Relaxed structures: β-AlIn0.5Ga0.5O3/β-Al0.25In0.5Ga1.25O3 on β-Ga2O3(010)

Each layer is strained to the substrate's lattice, and an alloy is one ordered cell. In a superlattice, the layers' middles were held while the interfaces relaxed.

A superlattice of the two layers (Al17Ga25In14O84), relaxed in r2SCAN:
140
Lattice="5.809 0 0 -2.9251 11.8998 0 0 0 21.9216" pbc="T T T"
O 0.2 1.811 0.008
O 2.672 1.856 0.014
In 2.931 3.993 0.027
O 0.057 5.776 0.035
O 2.815 6.119 0.025
In -0.071 7.925 0.021
O -1.461 11.823 1.523
O 4.33 0.114 1.586
Al 1.307 1.75 1.575
O 1.472 3.687 1.593
O 4.286 3.843 1.596
Ga 0.001 4.788 1.6
Ga 2.877 7.088 1.599
O -1.418 8.04 1.593
O 1.392 8.166 1.581
Ga 1.628 10.151 1.561
Ga 4.352 1.056 3.166
O 0.211 1.822 3.159
O 2.673 1.86 3.159
In 2.939 3.994 3.168
O 0.052 5.759 3.175
O 2.823 6.115 3.17
In -0.078 7.902 3.168
O 0.185 10.035 3.172
O 2.757 10.06 3.162
Ga -1.435 10.937 3.151
O 4.34 0.115 4.749
Al 1.305 1.785 4.749
O 1.483 3.7 4.749
O 4.283 3.84 4.749
Ga 0 4.782 4.749
Ga 2.872 7.082 4.749
O -1.412 8.013 4.749
O 1.377 8.135 4.749
Ga 1.595 10.135 4.749
O -1.459 11.873 4.749
Ga 4.351 1.062 6.332
O 0.203 1.846 6.332
O 2.676 1.874 6.332
In 2.944 4.003 6.332
O 0.05 5.745 6.332
O 2.825 6.119 6.332
In -0.081 7.885 6.332
O 0.179 10.027 6.332
O 2.751 10.049 6.332
Ga -1.443 10.927 6.332
O 4.34 0.119 7.914
Al 1.303 1.774 7.914
O 1.477 3.691 7.913
O 4.285 3.833 7.911
Ga -0.002 4.781 7.908
Ga 2.876 7.083 7.909
O -1.412 8.02 7.913
O 1.384 8.14 7.91
Ga 1.598 10.142 7.914
O -1.456 11.867 7.915
Ga 4.35 1.047 9.509
O 0.211 1.809 9.502
O 2.672 1.851 9.498
In 2.934 3.985 9.486
O 0.06 5.758 9.479
O 2.828 6.108 9.482
In -0.07 7.901 9.486
O 0.191 10.041 9.496
O 2.752 10.073 9.502
Ga -1.434 10.933 9.508
O 4.292 3.836 11.047
Ga 0.005 4.781 11.048
O 4.336 0.142 11.119
Al 1.302 1.74 11.088
O 1.47 3.671 11.069
Ga 2.88 7.085 11.051
O -1.417 8.042 11.055
O 1.398 8.163 11.067
Ga 1.619 10.164 11.095
O -1.452 11.817 11.13
O 0.163 1.77 12.637
O 2.728 1.832 12.632
In 2.943 3.977 12.619
O 0.06 5.772 12.61
O 2.821 6.108 12.619
In -0.065 7.917 12.621
Al 4.35 1.029 12.652
O 0.146 10.068 12.688
O 2.757 10.132 12.693
Al -1.449 10.909 12.658
O 4.334 0.125 14.178
Al 1.298 1.718 14.185
O 1.462 3.658 14.178
O 4.301 3.837 14.175
Ga 0.01 4.789 14.173
Ga 2.868 7.108 14.174
O -1.415 8.04 14.179
O 1.419 8.237 14.178
Al 1.574 10.191 14.195
O -1.443 11.797 14.189
Al 4.345 0.993 15.727
O 0.162 1.731 15.727
O 2.725 1.809 15.727
In 2.934 3.96 15.727
O 0.07 5.792 15.727
O 2.814 6.107 15.727
In -0.05 7.94 15.727
O 0.159 10.091 15.727
O 2.722 10.169 15.727
Al -1.461 10.906 15.727
O 4.332 0.122 17.275
Al 1.294 1.701 17.275
O 1.455 3.648 17.275
O 4.3 3.84 17.275
Ga 0.01 4.788 17.275
Ga 2.874 7.112 17.275
O -1.416 8.06 17.275
O 1.428 8.252 17.275
Al 1.59 10.199 17.275
O -1.448 11.777 17.275
Al 4.346 1.012 18.808
O 0.161 1.75 18.82
O 2.726 1.823 18.827
In 2.937 3.976 18.828
O 0.058 5.782 18.833
O 2.805 6.115 18.829
In -0.053 7.927 18.826
O 0.154 10.082 18.82
O 2.725 10.155 18.817
Al -1.463 10.905 18.825
O 4.331 0.099 20.323
Al 1.305 1.73 20.361
O 1.464 3.673 20.372
O 4.291 3.84 20.392
Ga 0.003 4.789 20.393
Ga 2.864 7.111 20.386
O -1.415 8.034 20.378
O 1.414 8.237 20.381
Al 1.573 10.18 20.353
O -1.45 11.804 20.364
Ga 4.345 1.035 21.911
O 0.14 10.076 21.873
O 2.752 10.142 21.869
Al -1.453 10.923 21.905
